Relaxed surfaces of AlGaTe3 (Cc)

Miller indices refer to the conventional cell with roughly a = 7.2 Å, b = 12.7 Å, c = 7.2 Å, beta = 108.6°. A slab's termination, or an adsorbate's site, needn't be the most stable one. Unless it was free, the lattice is the bulk crystal's, which may come from another functional.

A (010) slab with H added as an adsorbate (4 Al, 4 Ga, 1 H and 12 Te atoms, net moment 1 μB), relaxed in RPBE with the first 13 atoms held:
21
Lattice="7.448 0 0 -2.4091 7.1164 0 0 0 25.5154" pbc="T T F"
Te -0.097 2.743 5.782
Te 2.654 6.304 6.107
Ga 2.086 3.831 6.592
Al -1.083 3.499 8.098
Te -1.213 6.262 8.11
Al 1.352 7.085 8.237
Te 3.764 2.684 8.339
Ga 0.022 0.238 10.342
Te 0.097 2.844 10.32
Te 2.566 6.215 10.488
Te -1.158 6.215 12.528
Ga 3.746 0.238 12.673
Te 3.821 2.844 12.695
Te -0.005 2.494 14.631
H 5.052 4.824 14.738
Al 2.479 3.499 14.895
Al 5.053 6.717 14.933
Te 2.36 6.261 14.951
Ga 5.76 4.043 16.059
Te 3.659 2.916 17.172
Te -1.113 6.353 17.201

A (010) slab with H added as an adsorbate (4 Al, 4 Ga, 1 H and 12 Te atoms, net moment 1 μB), relaxed in RPBE with the first 13 atoms held:
21
Lattice="7.448 0 0 -2.4091 7.1164 0 0 0 25.5154" pbc="T T F"
Te -0.097 2.743 5.782
Te 2.654 6.304 6.107
Ga 2.086 3.831 6.592
Al -1.083 3.499 8.098
Te -1.213 6.262 8.11
Al 1.352 7.085 8.237
Te 3.764 2.684 8.339
Ga 0.022 0.238 10.342
Te 0.097 2.844 10.32
Te 2.566 6.215 10.488
Te -1.158 6.215 12.528
Ga 3.746 0.238 12.673
Te 3.821 2.844 12.695
Te 0.013 2.731 14.678
Al 0.048 0.019 14.786
Al 2.624 3.526 14.912
Te 2.491 6.298 14.892
Ga -1.154 3.591 16.985
Te -1.312 6.27 17.023
Te 3.685 3.094 17.274
H -0.366 3.111 18.254

A (010) slab with H added as an adsorbate (4 Al, 4 Ga, 1 H and 12 Te atoms, net moment 1 μB), relaxed in RPBE with the first 13 atoms held:
21
Lattice="7.448 0 0 -2.4091 7.1164 0 0 0 25.5154" pbc="T T F"
Te -0.097 2.743 5.782
Te 2.654 6.304 6.107
Ga 2.086 3.831 6.592
Al -1.083 3.499 8.098
Te -1.213 6.262 8.11
Al 1.352 7.085 8.237
Te 3.764 2.684 8.339
Ga 0.022 0.238 10.342
Te 0.097 2.844 10.32
Te 2.566 6.215 10.488
Te -1.158 6.215 12.528
Ga 3.746 0.238 12.673
Te 3.821 2.844 12.695
Al -0.018 0.101 14.684
Te -0.002 2.777 14.665
Al 2.649 3.44 14.938
Te 2.513 6.242 14.869
H 0.112 6.701 16.703
Ga 6.119 3.43 17.072
Te -1.488 6.312 17.055
Te 3.502 2.87 17.321

A (010) slab (4 Al, 4 Ga and 12 Te atoms), relaxed in RPBE with the first 13 atoms held:
20
Lattice="7.448 0 0 -2.4091 7.1164 0 0 0 25.5154" pbc="T T F"
Te -0.097 2.743 5.782
Te 2.654 6.304 6.107
Ga 2.086 3.831 6.592
Al -1.083 3.499 8.098
Te -1.213 6.262 8.11
Al 1.352 7.085 8.237
Te 3.764 2.684 8.339
Ga 0.022 0.238 10.342
Te 0.097 2.844 10.32
Te 2.566 6.215 10.488
Te -1.158 6.215 12.528
Ga 3.746 0.238 12.673
Te 3.821 2.844 12.695
Te 0.033 2.68 14.667
Al -2.373 7.085 14.777
Al 2.632 3.504 14.912
Te 2.506 6.267 14.909
Ga 5.815 3.828 16.416
Te -1.066 6.302 16.902
Te 3.627 2.753 17.223
